Relaxed structures from a DFT study of SiH3SiH adsorbed on Si-terminated IrSi(011) (axes b < a < c)

They can include metastable forms and reference structures, such as a clean host or a free molecule. Learned potentials proposed many of the starting structures, and made any amorphous part.

A slab (H4Ir48Si50), relaxed in rev-vdW-DF2 with the first 48 atoms held:
102
Lattice="13.176 0 0 -5.5698 11.9409 0 0 0 25" pbc="T T F"
Si 6.923 2.416 6
Si -0.296 2.818 6
Si 2.237 5.401 6
Si 8.194 5.803 6
Si -2.449 8.386 6
Si 3.507 8.788 6
Si 6.04 11.371 6
Si -1.179 11.774 6
Ir 0.398 0.6 6.788
Ir 4.62 2.107 6.788
Ir 8.888 3.585 6.788
Ir -0.066 5.092 6.788
Ir 4.201 6.571 6.788
Ir 8.423 8.078 6.788
Ir -0.485 9.556 6.788
Ir 3.737 11.063 6.788
Ir 6.696 0.194 7.05
Ir 10.963 1.672 7.05
Ir 2.009 3.179 7.05
Ir 6.277 4.657 7.05
Ir -2.677 6.164 7.05
Ir 1.59 7.643 7.05
Ir 5.812 9.15 7.05
Ir -3.096 10.628 7.05
Si 2.703 0.961 7.837
Si 8.66 1.364 7.837
Si 11.193 3.947 7.837
Si 3.973 4.349 7.837
Si 6.506 6.932 7.837
Si -0.713 7.334 7.837
Si 1.82 9.917 7.837
Si 7.777 10.319 7.837
Si 12.434 0.724 8.916
Si 5.215 1.126 8.916
Si 7.747 3.709 8.916
Si 0.528 4.111 8.916
Si 3.061 6.694 8.916
Si 9.018 7.096 8.916
Si -1.625 9.68 8.916
Si 4.331 10.082 8.916
Ir 10.131 0.415 9.704
Ir 1.222 1.894 9.704
Ir 5.444 3.401 9.704
Ir 9.712 4.879 9.704
Ir 0.758 6.386 9.704
Ir 5.025 7.864 9.704
Ir -3.929 9.371 9.704
Ir 0.339 10.849 9.704
Ir 7.52 1.485 9.932
Ir 11.789 2.967 9.921
Ir 2.839 4.498 9.902
Ir 7.114 5.964 9.914
Ir -1.846 7.482 9.918
Ir 2.424 8.937 9.905
Ir 6.65 10.464 9.917
Ir 3.317 0.019 9.957
Si 3.522 2.296 10.706
Si -1.171 5.255 10.729
Si 4.823 5.642 10.744
Si 7.317 8.247 10.74
Si 0.136 8.618 10.74
Si 2.661 11.21 10.709
Si 9.482 2.654 10.803
Si -4.545 11.593 10.772
Si 6.17 2.504 11.847
Si 0.106 2.121 11.877
Si 8.603 5.117 11.884
Si 1.466 5.471 11.873
Si 3.919 8.119 11.879
Si -3.24 8.487 11.883
Si -0.796 11.086 11.859
Si 5.269 11.468 11.87
Ir 2.195 3.232 12.532
Ir 10.989 1.86 12.639
Ir 6.29 4.835 12.591
Ir -2.515 6.255 12.574
Ir 1.616 7.807 12.587
Ir 5.964 9.252 12.588
Ir 6.803 0.281 12.67
Ir -3.074 10.797 12.659
Ir -0.466 4.319 12.781
Ir 3.691 5.872 12.807
Ir 7.999 7.311 12.792
Ir -0.992 8.845 12.805
Ir 3.302 10.312 12.792
Ir 7.493 11.835 12.832
Ir 8.38 2.898 12.95
Ir 4.195 1.326 12.953
Si 9.153 0.62 13.424
Si 4.409 3.653 13.4
Si 10.4 4.062 13.424
Si -0.26 6.6 13.404
Si 5.67 7.038 13.418
Si 8.215 9.586 13.435
Si 0.995 9.967 13.416
Si 1.853 1.053 13.462
Si 5.678 0.769 14.713
H 7.792 3.2 14.764
H -0.317 11.624 15.666
Si 7.045 2.323 15.818
H 8.118 1.573 16.55
H 6.413 3.312 16.75

A slab (H4Ir48Si50), relaxed in rev-vdW-DF2 with the first 48 atoms held:
102
Lattice="13.176 0 0 -5.5698 11.9409 0 0 0 25" pbc="T T F"
Si 6.923 2.416 6
Si -0.296 2.818 6
Si 2.237 5.401 6
Si 8.194 5.803 6
Si -2.449 8.386 6
Si 3.507 8.788 6
Si 6.04 11.371 6
Si -1.179 11.774 6
Ir 0.398 0.6 6.788
Ir 4.62 2.107 6.788
Ir 8.888 3.585 6.788
Ir -0.066 5.092 6.788
Ir 4.201 6.571 6.788
Ir 8.423 8.078 6.788
Ir -0.485 9.556 6.788
Ir 3.737 11.063 6.788
Ir 6.696 0.194 7.05
Ir 10.963 1.672 7.05
Ir 2.009 3.179 7.05
Ir 6.277 4.657 7.05
Ir -2.677 6.164 7.05
Ir 1.59 7.643 7.05
Ir 5.812 9.15 7.05
Ir -3.096 10.628 7.05
Si 2.703 0.961 7.837
Si 8.66 1.364 7.837
Si 11.193 3.947 7.837
Si 3.973 4.349 7.837
Si 6.506 6.932 7.837
Si -0.713 7.334 7.837
Si 1.82 9.917 7.837
Si 7.777 10.319 7.837
Si 12.434 0.724 8.916
Si 5.215 1.126 8.916
Si 7.747 3.709 8.916
Si 0.528 4.111 8.916
Si 3.061 6.694 8.916
Si 9.018 7.096 8.916
Si -1.625 9.68 8.916
Si 4.331 10.082 8.916
Ir 10.131 0.415 9.704
Ir 1.222 1.894 9.704
Ir 5.444 3.401 9.704
Ir 9.712 4.879 9.704
Ir 0.758 6.386 9.704
Ir 5.025 7.864 9.704
Ir -3.929 9.371 9.704
Ir 0.339 10.849 9.704
Ir 7.522 1.505 9.914
Ir -1.382 2.967 9.906
Ir 2.843 4.494 9.916
Ir 2.426 8.939 9.915
Ir 6.641 10.471 9.905
Ir -2.26 11.933 9.916
Ir 7.129 6.001 9.966
Ir -1.851 7.456 9.964
Si 3.512 2.277 10.738
Si 9.506 2.648 10.736
Si -1.154 5.238 10.72
Si 7.315 8.28 10.708
Si 0.145 8.62 10.747
Si 2.629 11.229 10.738
Si -4.555 11.616 10.746
Si 4.829 5.627 10.762
Si 0.103 2.154 11.881
Si 6.131 2.506 11.883
Si 8.609 5.119 11.873
Si 1.45 5.495 11.876
Si 3.908 8.094 11.879
Si -3.23 8.452 11.863
Si -0.778 11.092 11.881
Si 5.255 11.437 11.88
Ir 5.98 9.206 12.549
Ir 6.848 0.283 12.582
Ir 10.982 1.834 12.587
Ir 2.151 3.276 12.581
Ir 6.294 4.819 12.632
Ir 1.616 7.825 12.616
Ir -3.09 10.792 12.588
Ir 4.187 1.339 12.792
Ir 8.38 2.869 12.795
Ir -0.508 4.358 12.803
Ir 3.681 5.858 12.817
Ir -2.58 6.274 12.837
Ir -0.997 8.849 12.792
Ir 3.317 10.29 12.789
Ir 7.488 11.839 12.806
Ir 7.972 7.275 12.905
Si 9.101 0.626 13.413
Si 1.86 1.058 13.409
Si 4.408 3.615 13.424
Si 10.36 3.988 13.424
Si -0.238 6.62 13.437
Si 8.198 9.614 13.401
Si 0.973 10.018 13.416
Si 5.636 7.016 13.457
Si 9.435 6.972 14.772
H -3.203 8.197 15.462
H 8.054 4.269 15.763
Si 8.489 5.552 16.391
H 7.304 6.24 16.99
H 9.474 5.266 17.482

A slab (H4Ir48Si50), relaxed in rev-vdW-DF2 with the first 48 atoms held:
102
Lattice="13.176 0 0 -5.5698 11.9409 0 0 0 25" pbc="T T F"
Si 6.923 2.416 6
Si -0.296 2.818 6
Si 2.237 5.401 6
Si 8.194 5.803 6
Si -2.449 8.386 6
Si 3.507 8.788 6
Si 6.04 11.371 6
Si -1.179 11.774 6
Ir 0.398 0.6 6.788
Ir 4.62 2.107 6.788
Ir 8.888 3.585 6.788
Ir -0.066 5.092 6.788
Ir 4.201 6.571 6.788
Ir 8.423 8.078 6.788
Ir -0.485 9.556 6.788
Ir 3.737 11.063 6.788
Ir 6.696 0.194 7.05
Ir 10.963 1.672 7.05
Ir 2.009 3.179 7.05
Ir 6.277 4.657 7.05
Ir -2.677 6.164 7.05
Ir 1.59 7.643 7.05
Ir 5.812 9.15 7.05
Ir -3.096 10.628 7.05
Si 2.703 0.961 7.837
Si 8.66 1.364 7.837
Si 11.193 3.947 7.837
Si 3.973 4.349 7.837
Si 6.506 6.932 7.837
Si -0.713 7.334 7.837
Si 1.82 9.917 7.837
Si 7.777 10.319 7.837
Si 12.434 0.724 8.916
Si 5.215 1.126 8.916
Si 7.747 3.709 8.916
Si 0.528 4.111 8.916
Si 3.061 6.694 8.916
Si 9.018 7.096 8.916
Si -1.625 9.68 8.916
Si 4.331 10.082 8.916
Ir 10.131 0.415 9.704
Ir 1.222 1.894 9.704
Ir 5.444 3.401 9.704
Ir 9.712 4.879 9.704
Ir 0.758 6.386 9.704
Ir 5.025 7.864 9.704
Ir -3.929 9.371 9.704
Ir 0.339 10.849 9.704
Ir -1.381 2.967 9.902
Ir 2.841 4.494 9.912
Ir 7.113 5.959 9.905
Ir -1.847 7.475 9.918
Ir 2.425 8.945 9.912
Ir 6.642 10.455 9.91
Ir -2.258 11.938 9.924
Ir 7.533 1.508 9.953
Si 3.506 2.278 10.731
Si -1.176 5.25 10.735
Si 4.826 5.641 10.741
Si 7.314 8.238 10.738
Si 0.134 8.621 10.738
Si 2.65 11.215 10.724
Si -4.555 11.606 10.743
Si 9.505 2.658 10.755
Si 6.14 2.518 11.842
Si 5.275 11.437 11.849
Si 0.107 2.131 11.873
Si 8.583 5.077 11.903
Si 1.441 5.473 11.882
Si 3.912 8.11 11.881
Si -3.246 8.461 11.881
Si -0.79 11.081 11.871
Ir 10.976 1.865 12.558
Ir 2.15 3.257 12.573
Ir 6.293 4.842 12.591
Ir -2.548 6.228 12.575
Ir 1.603 7.814 12.587
Ir 5.953 9.236 12.591
Ir -3.086 10.805 12.596
Ir 6.766 0.274 12.668
Ir 4.192 1.354 12.793
Ir -0.503 4.319 12.798
Ir 3.672 5.861 12.79
Ir 7.995 7.307 12.789
Ir -1.009 8.833 12.794
Ir 3.297 10.313 12.805
Ir 7.487 11.834 12.802
Ir 8.343 2.807 12.989
Si 9.223 0.591 13.443
Si 1.858 1.059 13.427
Si 4.382 3.649 13.417
Si -0.287 6.6 13.402
Si 5.657 7.018 13.424
Si 8.212 9.585 13.41
Si 0.969 9.981 13.431
Si 10.34 4.029 13.457
Si 6.978 1.608 14.638
H 4.477 3.695 15.248
H 7.694 0.872 15.762
Si 5.28 2.556 15.945
H 4.207 1.613 16.381
H 5.839 3.29 17.129

A slab (H4Ir48Si50), relaxed in rev-vdW-DF2 with the first 48 atoms held:
102
Lattice="13.176 0 0 -5.5698 11.9409 0 0 0 25" pbc="T T F"
Si 6.923 2.416 6
Si -0.296 2.818 6
Si 2.237 5.401 6
Si 8.194 5.803 6
Si -2.449 8.386 6
Si 3.507 8.788 6
Si 6.04 11.371 6
Si -1.179 11.774 6
Ir 0.398 0.6 6.788
Ir 4.62 2.107 6.788
Ir 8.888 3.585 6.788
Ir -0.066 5.092 6.788
Ir 4.201 6.571 6.788
Ir 8.423 8.078 6.788
Ir -0.485 9.556 6.788
Ir 3.737 11.063 6.788
Ir 6.696 0.194 7.05
Ir 10.963 1.672 7.05
Ir 2.009 3.179 7.05
Ir 6.277 4.657 7.05
Ir -2.677 6.164 7.05
Ir 1.59 7.643 7.05
Ir 5.812 9.15 7.05
Ir -3.096 10.628 7.05
Si 2.703 0.961 7.837
Si 8.66 1.364 7.837
Si 11.193 3.947 7.837
Si 3.973 4.349 7.837
Si 6.506 6.932 7.837
Si -0.713 7.334 7.837
Si 1.82 9.917 7.837
Si 7.777 10.319 7.837
Si 12.434 0.724 8.916
Si 5.215 1.126 8.916
Si 7.747 3.709 8.916
Si 0.528 4.111 8.916
Si 3.061 6.694 8.916
Si 9.018 7.096 8.916
Si -1.625 9.68 8.916
Si 4.331 10.082 8.916
Ir 10.131 0.415 9.704
Ir 1.222 1.894 9.704
Ir 5.444 3.401 9.704
Ir 9.712 4.879 9.704
Ir 0.758 6.386 9.704
Ir 5.025 7.864 9.704
Ir -3.929 9.371 9.704
Ir 0.339 10.849 9.704
Ir 7.524 1.515 9.905
Ir -1.377 2.978 9.916
Ir 2.835 4.49 9.913
Ir 7.108 5.952 9.906
Ir -1.843 7.479 9.916
Ir -2.26 11.925 9.915
Ir 2.443 8.986 9.966
Ir 6.639 10.441 9.965
Si 3.512 2.273 10.737
Si 9.504 2.66 10.746
Si -1.175 5.262 10.737
Si 4.82 5.633 10.736
Si 7.336 8.223 10.719
Si 2.628 11.265 10.707
Si -4.541 11.605 10.746
Si 0.142 8.612 10.761
Si 0.104 2.135 11.881
Si 6.137 2.479 11.88
Si 8.591 5.137 11.881
Si 1.443 5.489 11.883
Si 3.921 8.103 11.873
Si -3.238 8.478 11.876
Si -0.779 11.077 11.879
Si 5.259 11.436 11.863
Ir 6.862 0.248 12.548
Ir 10.968 1.834 12.587
Ir 2.16 3.266 12.581
Ir 6.294 4.817 12.587
Ir -2.537 6.259 12.579
Ir 1.606 7.802 12.631
Ir -3.072 10.808 12.616
Ir 4.199 1.332 12.788
Ir 8.37 2.882 12.805
Ir -0.501 4.322 12.791
Ir 3.692 5.853 12.794
Ir 7.98 7.342 12.802
Ir -1.007 8.841 12.815
Ir 5.909 9.258 12.836
Ir 7.492 11.832 12.79
Ir 3.285 10.258 12.903
Si 9.08 0.656 13.4
Si 1.855 1.06 13.416
Si 4.413 3.609 13.412
Si 10.348 4.041 13.409
Si -0.28 6.598 13.423
Si 5.672 6.972 13.423
Si 8.25 9.604 13.437
Si 0.949 9.998 13.457
Si 4.751 9.962 14.77
H 5.288 11.191 15.454
H 3.39 7.254 15.786
Si 3.83 8.541 16.402
H 2.654 9.227 17.021
H 4.836 8.26 17.475

A slab (H4Ir48Si50), relaxed in rev-vdW-DF2 with the first 48 atoms held:
102
Lattice="13.176 0 0 -5.5698 11.9409 0 0 0 25" pbc="T T F"
Si 6.923 2.416 6
Si -0.296 2.818 6
Si 2.237 5.401 6
Si 8.194 5.803 6
Si -2.449 8.386 6
Si 3.507 8.788 6
Si 6.04 11.371 6
Si -1.179 11.774 6
Ir 0.398 0.6 6.788
Ir 4.62 2.107 6.788
Ir 8.888 3.585 6.788
Ir -0.066 5.092 6.788
Ir 4.201 6.571 6.788
Ir 8.423 8.078 6.788
Ir -0.485 9.556 6.788
Ir 3.737 11.063 6.788
Ir 6.696 0.194 7.05
Ir 10.963 1.672 7.05
Ir 2.009 3.179 7.05
Ir 6.277 4.657 7.05
Ir -2.677 6.164 7.05
Ir 1.59 7.643 7.05
Ir 5.812 9.15 7.05
Ir -3.096 10.628 7.05
Si 2.703 0.961 7.837
Si 8.66 1.364 7.837
Si 11.193 3.947 7.837
Si 3.973 4.349 7.837
Si 6.506 6.932 7.837
Si -0.713 7.334 7.837
Si 1.82 9.917 7.837
Si 7.777 10.319 7.837
Si 12.434 0.724 8.916
Si 5.215 1.126 8.916
Si 7.747 3.709 8.916
Si 0.528 4.111 8.916
Si 3.061 6.694 8.916
Si 9.018 7.096 8.916
Si -1.625 9.68 8.916
Si 4.331 10.082 8.916
Ir 10.131 0.415 9.704
Ir 1.222 1.894 9.704
Ir 5.444 3.401 9.704
Ir 9.712 4.879 9.704
Ir 0.758 6.386 9.704
Ir 5.025 7.864 9.704
Ir -3.929 9.371 9.704
Ir 0.339 10.849 9.704
Ir 3.316 0.012 9.941
Ir -1.374 2.972 9.916
Ir 2.838 4.493 9.907
Ir 7.114 5.965 9.912
Ir -1.848 7.479 9.917
Ir 2.425 8.943 9.908
Ir 6.65 10.468 9.919
Ir 7.525 1.496 9.957
Si 3.523 2.282 10.73
Si 9.52 2.653 10.748
Si -1.174 5.261 10.742
Si 4.817 5.644 10.745
Si 7.316 8.249 10.744
Si 0.136 8.622 10.734
Si 2.647 11.218 10.726
Si -4.542 11.597 10.771
Si 0.12 2.139 11.883
Si 6.134 2.508 11.878
Si 8.609 5.14 11.881
Si 1.462 5.478 11.878
Si 3.918 8.137 11.883
Si -3.238 8.494 11.882
Si -0.784 11.125 11.863
Si 5.263 11.478 11.879
Ir 2.202 3.25 12.549
Ir 10.998 1.866 12.619
Ir 6.296 4.848 12.583
Ir -2.515 6.269 12.594
Ir 1.616 7.815 12.586
Ir 5.965 9.265 12.594
Ir -3.067 10.812 12.645
Ir 6.799 0.312 12.738
Ir 8.381 2.89 12.792
Ir -0.474 4.33 12.792
Ir 3.694 5.882 12.812
Ir 8.002 7.327 12.803
Ir -0.99 8.857 12.788
Ir 3.302 10.333 12.807
Ir 7.498 11.846 12.832
Ir 4.192 1.358 13.035
Si 9.134 0.659 13.428
Si 4.417 3.678 13.435
Si 10.356 4.059 13.413
Si -0.262 6.613 13.41
Si 5.672 7.048 13.413
Si 8.22 9.603 13.435
Si 0.989 9.978 13.412
Si 1.853 1.061 13.464
Si 5.575 0.524 14.778
H -0.436 11.18 15.444
H 7.005 3.19 15.677
Si 6.622 1.912 16.354
H 7.863 1.227 16.837
H 5.747 2.207 17.53

A slab (H4Ir48Si50), relaxed in rev-vdW-DF2 with the first 48 atoms held:
102
Lattice="13.176 0 0 -5.5698 11.9409 0 0 0 25" pbc="T T F"
Si 6.923 2.416 6
Si -0.296 2.818 6
Si 2.237 5.401 6
Si 8.194 5.803 6
Si -2.449 8.386 6
Si 3.507 8.788 6
Si 6.04 11.371 6
Si -1.179 11.774 6
Ir 0.398 0.6 6.788
Ir 4.62 2.107 6.788
Ir 8.888 3.585 6.788
Ir -0.066 5.092 6.788
Ir 4.201 6.571 6.788
Ir 8.423 8.078 6.788
Ir -0.485 9.556 6.788
Ir 3.737 11.063 6.788
Ir 6.696 0.194 7.05
Ir 10.963 1.672 7.05
Ir 2.009 3.179 7.05
Ir 6.277 4.657 7.05
Ir -2.677 6.164 7.05
Ir 1.59 7.643 7.05
Ir 5.812 9.15 7.05
Ir -3.096 10.628 7.05
Si 2.703 0.961 7.837
Si 8.66 1.364 7.837
Si 11.193 3.947 7.837
Si 3.973 4.349 7.837
Si 6.506 6.932 7.837
Si -0.713 7.334 7.837
Si 1.82 9.917 7.837
Si 7.777 10.319 7.837
Si 12.434 0.724 8.916
Si 5.215 1.126 8.916
Si 7.747 3.709 8.916
Si 0.528 4.111 8.916
Si 3.061 6.694 8.916
Si 9.018 7.096 8.916
Si -1.625 9.68 8.916
Si 4.331 10.082 8.916
Ir 10.131 0.415 9.704
Ir 1.222 1.894 9.704
Ir 5.444 3.401 9.704
Ir 9.712 4.879 9.704
Ir 0.758 6.386 9.704
Ir 5.025 7.864 9.704
Ir -3.929 9.371 9.704
Ir 0.339 10.849 9.704
Ir -1.384 2.967 9.903
Ir 2.839 4.507 9.899
Ir 7.111 5.962 9.922
Ir -1.845 7.481 9.918
Ir 2.424 8.941 9.911
Ir 6.645 10.463 9.918
Ir 3.326 0.029 9.974
Ir 7.524 1.487 9.951
Si 3.518 2.316 10.673
Si -1.165 5.252 10.718
Si 7.309 8.249 10.741
Si 0.142 8.615 10.74
Si 2.648 11.208 10.725
Si 9.479 2.658 10.779
Si 4.827 5.642 10.753
Si -4.547 11.594 10.757
Si 0.075 2.098 11.858
Si 6.211 2.488 11.855
Si 8.57 5.092 11.895
Si 1.458 5.476 11.875
Si 3.906 8.119 11.886
Si -3.256 8.463 11.881
Si -0.773 11.056 11.861
Si 5.234 11.441 11.875
Ir 10.928 1.874 12.544
Ir 2.16 3.217 12.501
Ir -2.531 6.227 12.546
Ir 6.279 4.801 12.637
Ir 1.61 7.808 12.605
Ir 5.948 9.238 12.598
Ir -3.097 10.775 12.633
Ir 6.779 0.285 12.765
Ir 4.151 1.273 12.832
Ir -0.47 4.304 12.771
Ir 3.683 5.859 12.804
Ir 7.981 7.293 12.784
Ir -1.008 8.82 12.795
Ir 3.282 10.324 12.819
Ir 7.46 11.819 12.798
Ir 8.321 2.889 13.272
Si 1.82 1.036 13.437
Si 4.365 3.61 13.354
Si 10.419 4.045 13.406
Si -0.275 6.587 13.402
Si 5.654 7.024 13.427
Si 8.206 9.57 13.428
Si 0.963 9.961 13.448
Si 9.133 0.633 13.471
H 8.935 3.737 14.566
Si 5.573 1.007 14.711
Si 7.058 2.693 15.351
H 5.097 0.035 15.757
H 6.52 3.948 15.962
H 7.886 2.046 16.432
